Relaxed structures: Pna21 BiInO3(100) on F-43m CdTe(110)

2 cells of BiInO3(100) on 3 of CdTe(110), with [001] along [1-1-2]; the film is strained by +0.6% and −4.0% in the plane and +1.5% along its normal. The learned potential PET-MAD placed the film on the substrate, for up to three pairs of terminations. DFT then relaxed up to 6 Å on each side of the interface, with the rest of the substrate held and the rest of the film rigid, and the same atoms of each slab alone.

The strained slab of Pna21 BiInO3(100) alone (28 Bi, 28 In and 84 O atoms), relaxed in r2SCAN+rVV10:
140
Lattice="4.6152 6.5269 0 -9.2304 6.5269 0 0 0 33.6" pbc="T T F"
O 0.635 2.946 6.781
O -3.984 6.204 6.778
O 3.228 6.632 6.847
O -1.39 9.891 6.847
O -2.837 3.256 7.316
Bi 1.19 5.326 7.319
O -7.452 6.522 7.316
Bi -3.419 8.599 7.317
Bi -1.085 2.07 7.834
Bi -5.7 5.335 7.834
In -2.426 5.303 7.843
In -7.038 8.566 7.845
In -0.003 8.739 7.899
In -4.619 12.005 7.899
O 2.832 4.145 7.975
O -1.785 7.407 7.975
O -0.545 4.725 8.732
O -5.158 7.991 8.733
O 1.102 7.104 8.794
O -3.513 10.367 8.793
O 1.191 2.259 9.695
O -3.429 5.52 9.693
O 4.034 6.154 9.823
O -0.583 9.412 9.823
O -1.828 2.529 10.423
O -6.444 5.794 10.424
Bi -1.13 7.005 10.495
Bi -5.746 10.264 10.497
In -0.065 3.736 10.694
In -4.68 6.999 10.694
In 2.265 7.011 10.707
In -2.35 10.275 10.708
O 1.682 4.931 11.018
O -2.934 8.195 11.017
Bi -3.481 3.836 11.127
Bi -8.098 7.099 11.126
O -1.402 5.084 11.786
O -6.014 8.35 11.787
O 0.493 7.545 11.963
O -4.122 10.808 11.963
O 0.495 2.649 12.547
O -4.12 5.913 12.547
O 3.123 6.654 12.762
O -1.492 9.918 12.762
Bi 1.21 5.524 13.437
Bi -3.405 8.787 13.437
O -2.937 3.316 13.48
O -7.552 6.58 13.48
In -2.329 5.382 13.762
In -6.944 8.645 13.762
In -0.035 8.656 13.78
In -4.651 11.92 13.78
Bi -1.075 2.245 14.105
O 2.838 4.13 14.059
Bi -5.691 5.509 14.105
O -1.777 7.394 14.059
O -0.656 4.428 14.777
O -5.271 7.691 14.777
O 1.068 7.142 14.992
O -3.548 10.406 14.992
O 1.069 2.248 15.58
O -3.547 5.511 15.58
O 3.959 6.062 15.793
O -0.656 9.326 15.793
O -1.779 2.498 16.51
O -6.394 5.762 16.51
Bi -1.073 7.139 16.469
Bi -5.689 10.402 16.469
In -0.036 3.761 16.793
In -4.651 7.024 16.793
In 2.286 7.012 16.809
In -2.33 10.276 16.809
Bi -3.407 3.894 17.133
O 1.679 4.947 17.093
Bi -8.022 7.157 17.133
O -2.936 8.21 17.093
O -1.49 5.022 17.809
O -6.105 8.285 17.809
O 0.493 7.545 18.025
O -4.122 10.808 18.025
O 0.495 2.649 18.608
O -4.12 5.913 18.608
O 3.123 6.654 18.823
O -1.492 9.918 18.823
O -2.937 3.316 19.542
Bi 1.21 5.524 19.498
O -7.552 6.58 19.542
Bi -3.405 8.787 19.498
In -2.329 5.382 19.824
In -6.944 8.645 19.824
In -0.035 8.656 19.842
In -4.651 11.92 19.842
O 2.838 4.13 20.121
O -1.777 7.394 20.121
Bi -1.075 2.245 20.166
Bi -5.691 5.509 20.166
O -0.656 4.428 20.839
O -5.271 7.691 20.839
O 1.068 7.142 21.054
O -3.548 10.406 21.054
O 1.069 2.248 21.642
O -3.547 5.511 21.642
O 3.991 6.161 21.82
O -0.624 9.425 21.82
Bi -1.099 7.053 22.47
Bi -5.714 10.316 22.47
O -1.786 2.486 22.572
O -6.401 5.749 22.572
In -0.024 3.731 22.898
In -4.639 6.995 22.898
In 2.281 6.972 22.91
In -2.334 10.236 22.91
Bi -3.501 3.799 23.114
Bi -8.116 7.062 23.114
O 1.729 4.907 23.187
O -2.886 8.171 23.187
O -1.434 5.112 23.768
O -6.049 8.376 23.768
O 0.462 7.649 23.909
O -4.153 10.913 23.909
O 0.443 2.667 24.817
O -4.172 5.93 24.817
O 3.363 6.858 24.887
O -1.252 10.121 24.887
O -2.926 3.321 25.628
O -7.541 6.584 25.628
In -2.256 5.44 25.702
In -6.871 8.704 25.702
Bi 1.056 5.464 25.759
In -0.073 8.541 25.753
Bi -3.559 8.727 25.759
In -4.688 11.804 25.753
Bi -1.261 2.171 26.307
O 2.752 4.202 26.283
Bi -5.876 5.435 26.307
O -1.863 7.465 26.283
O -0.71 4.51 26.743
O -5.325 7.774 26.743
O 1.304 7.38 26.816
O -3.311 10.644 26.816
